Relaxed structures: InAs/In0.0625Al0.9375As0.25Sb0.75 on InP(001)

Each layer is strained to the substrate's lattice, and an alloy is one quasirandom cell.

Bulk In0.0625Al0.9375As0.25Sb0.75, strained in its (001) plane (15 Al, 4 As, 1 In and 12 Sb atoms), relaxed in r2SCAN+rVV10:
32
Lattice="8.3226 0 0 0 8.3226 0 0 0 12.4549" pbc="T T T"
Al 4.041 4.162 0.847
Al 0.135 4.176 0.866
In 0.09 8.307 0.883
Al 4.05 8.32 0.875
As 2.103 4.183 2.372
Sb 6.237 4.189 2.352
Sb 6.141 8.3 2.437
As 2.184 8.303 2.452
Al 2.11 2.094 3.741
Al 2.179 6.232 3.835
Al 6.239 2.09 3.94
Al 6.122 6.237 4.035
Sb 0.071 2.054 5.421
Sb 4.109 2.077 5.446
Sb 0.046 6.262 5.419
As 4.09 6.261 5.433
Al 4.134 4.274 6.879
Al 0.016 4.16 6.979
Al 4.055 8.226 6.971
Al 0.119 8.315 7.071
Sb 2.114 4.172 8.527
Sb 6.2 4.176 8.511
As 2.114 8.303 8.519
Sb 6.222 8.307 8.529
Al 2.117 1.976 9.988
Al 2.101 6.339 10.008
Al 6.203 2.089 10.127
Al 6.219 6.232 10.15
Sb 0.051 2.149 11.622
Sb 0.053 6.17 11.622
Sb 4.103 2.061 11.712
Sb 4.103 6.259 11.71

A superlattice of the two layers (22 Al, 31 As, 26 In and 17 Sb atoms), relaxed in r2SCAN:
96
Lattice="8.3226 0 0 0 8.3226 0 0 0 37.6006" pbc="T T T"
In 4.139 8.238 0.704
In 0.028 4.169 0.82
In 4.129 4.245 0.764
In 0.022 8.312 0.803
As 6.225 4.182 2.337
As 6.215 8.302 2.316
As 2.096 4.183 2.397
As 2.109 8.301 2.363
In 2.104 2.072 3.934
In 6.216 2.076 3.899
In 6.243 6.247 3.94
In 2.081 6.252 3.978
As 4.17 2.079 5.529
As 8.313 2.078 5.481
As 4.172 6.244 5.539
As 8.313 6.245 5.534
In 4.163 0.002 7.114
In 8.319 0.015 7.094
In 8.32 4.147 7.093
In 4.163 4.16 7.114
As 2.073 0.004 8.684
As 6.249 0.004 8.683
As 2.074 4.158 8.691
As 6.248 4.158 8.688
In 2.075 2.077 10.277
In 6.246 2.077 10.266
In 2.073 6.246 10.273
In 6.247 6.246 10.262
As 4.168 2.066 11.842
As 4.168 6.257 11.844
As 8.314 2.076 11.861
As 8.314 6.248 11.861
In 4.176 4.158 13.397
In 8.304 4.161 13.436
In 4.176 0.004 13.451
In 8.305 0.001 13.454
As 2.08 0.007 15.013
As 2.097 4.155 14.96
As 6.221 4.156 15.023
As 6.24 0.007 15.073
In 2.104 6.218 16.543
In 2.086 2.105 16.568
In 6.215 6.221 16.629
In 6.226 2.104 16.651
As 0.039 6.132 18.131
As 4.114 2.088 18.234
As 0.035 2.186 18.189
As 4.116 6.236 18.223
Al 0.105 4.189 19.618
Al 4.07 4.165 19.591
In 0.091 8.292 19.609
Al 4.055 8.321 19.561
As 2.106 4.189 21.089
Sb 6.233 4.194 21.125
As 2.201 8.302 21.16
Sb 6.131 8.297 21.154
Al 2.114 2.096 22.454
Al 2.184 6.234 22.556
Al 6.238 2.079 22.675
Al 6.117 6.25 22.778
Sb 0.079 2.051 24.146
Sb 0.052 6.267 24.148
Sb 4.105 2.074 24.175
As 4.085 6.265 24.171
Al 4.133 4.273 25.611
Al 0.019 4.16 25.705
Al 4.055 8.229 25.707
Al 0.123 8.317 25.802
Sb 6.204 4.177 27.243
Sb 2.114 4.172 27.263
As 2.115 8.304 27.252
Sb 6.226 8.308 27.262
Al 2.116 1.973 28.724
Al 2.104 6.343 28.742
Al 6.204 2.089 28.862
Al 6.222 6.233 28.884
Sb 0.053 2.141 30.36
Sb 4.102 2.052 30.447
Sb 0.058 6.178 30.36
Sb 4.105 6.266 30.446
Al 0.147 4.175 32.045
Al 4.033 4.16 32.026
In 0.082 8.307 32.096
Al 4.055 8.32 32.085
Sb 6.239 4.19 33.503
As 2.106 4.181 33.566
As 2.186 8.3 33.663
Sb 6.137 8.298 33.668
Al 2.11 2.096 34.95
Al 2.187 6.223 35.05
Al 6.246 2.128 35.129
Al 6.112 6.195 35.227
Sb 0.065 2.088 36.607
Sb 4.125 2.111 36.629
Sb 0.033 6.231 36.593
As 4.102 6.209 36.619
